Relaxed structures: I-42d SiO2(110) on P63mc CuI(11-20)

2 cells of SiO2(110) on 1 of CuI(11-20), with [1-10] along [0001]; the film is strained by +0.8% and +0.1% in the plane and −0.6% along its normal. The learned potential PET-MAD placed the film on the substrate, for up to three pairs of terminations. DFT then relaxed up to 6 Å on each side of the interface, with the rest of the substrate held and the rest of the film rigid, and the same atoms of each slab alone.

The interface (18 Cu, 18 I, 44 O and 22 Si atoms), relaxed in r2SCAN+rVV10:
102
Lattice="6.9639 0 0 0 7.3022 0 0 0 50.4" pbc="T T F"
I 1.312 2.45 6.779
I 4.803 4.864 6.788
Cu 3.454 3.116 8.041
Cu 6.943 4.194 8.063
Cu 0.102 1.648 8.838
Cu 3.582 5.674 8.838
I 4.588 1.029 9.003
I 1.107 6.29 9.006
Cu 3.58 2.435 10.866
Cu 0.1 4.87 10.86
I 1.001 2.471 11.119
I 4.482 4.836 11.116
Cu 0.002 1.217 13.148
I 4.383 1.217 13.148
I 0.901 6.085 13.148
Cu 3.484 6.085 13.148
I 0.901 2.434 15.256
Cu 3.484 2.434 15.256
Cu 0.002 4.868 15.256
I 4.383 4.868 15.256
Cu 0.002 1.217 17.364
I 4.383 1.217 17.364
I 0.901 6.085 17.364
Cu 3.484 6.085 17.364
Cu 3.406 2.563 19.314
I 0.871 2.473 19.515
I 4.423 4.882 19.474
Cu 0.068 4.983 19.61
I 4.444 1.055 21.194
Cu 0.022 1.091 21.592
Cu 3.725 5.879 21.842
I 1.025 6.063 21.781
Cu 5.706 6.909 23.217
Cu 4.041 2.12 23.495
I 1.387 2.593 23.485
I 4.807 4.493 23.707
O 4.531 0.526 24.558
Si 3.952 0.311 26.021
Si 1.634 2.497 25.969
O 2.703 1.353 26.303
O 0.125 2.186 26.425
O 3.44 6.107 26.351
O 2.038 3.937 26.548
O 5.069 0.6 27.157
Si 2.997 4.957 27.378
Si 6.397 1.346 27.627
O 4.189 4.06 28.013
O 0.581 0.319 28.077
O 2.241 5.652 28.63
O 5.971 2.318 28.844
Si 1.144 6.665 29.231
Si 4.64 3.14 29.27
O 3.423 2.176 29.747
O 6.857 5.803 29.752
O 1.733 0.265 30.437
O 5.09 4.035 30.533
Si 2.903 1.24 30.977
Si 6.385 4.891 30.977
O 4.144 0.332 31.465
O 0.662 3.983 31.465
O 2.401 2.155 32.207
O 5.883 5.806 32.207
Si 1.162 3.066 32.694
Si 4.644 6.717 32.694
O 6.885 2.157 33.182
O 3.404 5.808 33.182
O 5.146 0.33 33.924
O 1.664 3.981 33.924
Si 6.385 1.24 34.412
Si 2.903 4.891 34.412
O 0.662 0.332 34.899
O 4.144 3.983 34.899
O 5.883 2.155 35.642
O 2.401 5.806 35.642
Si 4.644 3.066 36.129
Si 1.162 6.717 36.129
O 3.404 2.157 36.617
O 6.885 5.808 36.617
O 1.664 0.33 37.359
O 5.146 3.981 37.359
Si 2.903 1.24 37.847
Si 6.385 4.891 37.847
O 4.144 0.332 38.334
O 0.662 3.983 38.334
O 2.408 2.158 39.082
O 5.89 5.809 39.082
Si 1.181 3.087 39.572
Si 4.663 6.738 39.572
O 6.917 2.196 40.119
O 3.436 5.847 40.119
O 5.171 0.375 40.778
O 1.69 4.026 40.778
Si 6.382 1.285 41.332
Si 2.9 4.936 41.332
O 0.644 0.38 41.873
O 4.126 4.032 41.873
O 5.77 2.178 42.532
O 2.288 5.829 42.532
Si 4.283 2.72 42.795
Si 0.801 6.371 42.795
O 3.18 2.084 43.61
O 6.662 5.736 43.61

The slab of P63mc CuI(11-20) alone (18 Cu and 18 I atoms), relaxed in r2SCAN+rVV10:
36
Lattice="6.9639 0 0 0 7.3022 0 0 0 30.24" pbc="T T F"
I 1.312 2.45 6.641
I 4.803 4.864 6.649
Cu 3.454 3.116 7.903
Cu 6.943 4.194 7.925
Cu 0.102 1.648 8.699
Cu 3.582 5.674 8.699
I 4.588 1.029 8.864
I 1.107 6.29 8.867
Cu 3.58 2.435 10.728
Cu 0.1 4.87 10.721
I 1.001 2.471 10.981
I 4.482 4.836 10.978
Cu 0.002 1.217 13.01
I 4.383 1.217 13.01
I 0.901 6.085 13.01
Cu 3.484 6.085 13.01
I 0.901 2.434 15.118
Cu 3.484 2.434 15.118
Cu 0.002 4.868 15.118
I 4.383 4.868 15.118
Cu 0.002 1.217 17.226
I 4.383 1.217 17.226
I 0.901 6.085 17.226
Cu 3.484 6.085 17.226
I 1 2.471 19.256
I 4.482 4.84 19.261
Cu 3.579 2.434 19.494
Cu 0.098 4.873 19.51
I 4.587 1.042 21.372
I 1.107 6.286 21.372
Cu 0.103 1.643 21.538
Cu 3.585 5.686 21.537
Cu 3.456 3.124 22.348
Cu 6.948 4.19 22.324
I 1.312 2.444 23.599
I 4.809 4.875 23.586

The strained slab of I-42d SiO2(110) alone (44 O and 22 Si atoms), relaxed in r2SCAN+rVV10:
66
Lattice="6.9639 0 0 0 7.3022 0 0 0 33.6" pbc="T T F"
O 4.541 0.367 7.231
Si 4.022 0.157 8.636
O 2.768 1.288 9.07
O 3.37 6.013 9.122
O 0.13 2.085 9.182
Si 1.684 2.362 9.241
O 1.987 3.858 9.598
O 5.051 0.427 9.927
Si 3.017 4.976 10.255
Si 6.327 1.231 10.375
O 0.609 0.337 10.898
O 4.223 4.088 10.865
O 2.291 5.691 11.514
O 5.934 2.252 11.57
Si 4.668 3.12 12.078
Si 1.16 6.687 12.069
O 3.43 2.179 12.559
O 6.87 5.819 12.575
O 1.732 0.294 13.277
O 5.157 3.984 13.349
Si 2.927 1.246 13.799
Si 6.409 4.897 13.799
O 4.168 0.337 14.286
O 0.685 3.989 14.286
O 2.425 2.161 15.029
O 5.907 5.812 15.029
Si 1.186 3.072 15.516
Si 4.668 6.723 15.516
O 6.909 2.163 16.004
O 3.427 5.814 16.004
O 5.17 0.336 16.746
O 1.688 3.987 16.746
Si 6.409 1.246 17.233
Si 2.927 4.897 17.233
O 0.685 0.337 17.721
O 4.168 3.989 17.721
O 5.907 2.161 18.464
O 2.425 5.812 18.464
Si 4.668 3.072 18.951
Si 1.186 6.723 18.951
O 3.427 2.163 19.439
O 6.909 5.814 19.439
O 1.688 0.336 20.181
O 5.17 3.987 20.181
Si 2.927 1.246 20.668
Si 6.409 4.897 20.668
O 4.168 0.337 21.156
O 0.685 3.989 21.156
O 2.432 2.164 21.904
O 5.914 5.815 21.904
Si 1.205 3.093 22.394
Si 4.686 6.744 22.394
O 6.941 2.202 22.941
O 3.459 5.853 22.941
O 5.195 0.381 23.599
O 1.713 4.032 23.599
Si 6.406 1.291 24.154
Si 2.924 4.942 24.154
O 0.668 0.386 24.694
O 4.15 4.037 24.694
O 5.794 2.184 25.354
O 2.312 5.835 25.354
Si 4.307 2.725 25.616
Si 0.825 6.377 25.616
O 3.204 2.09 26.431
O 6.686 5.741 26.431
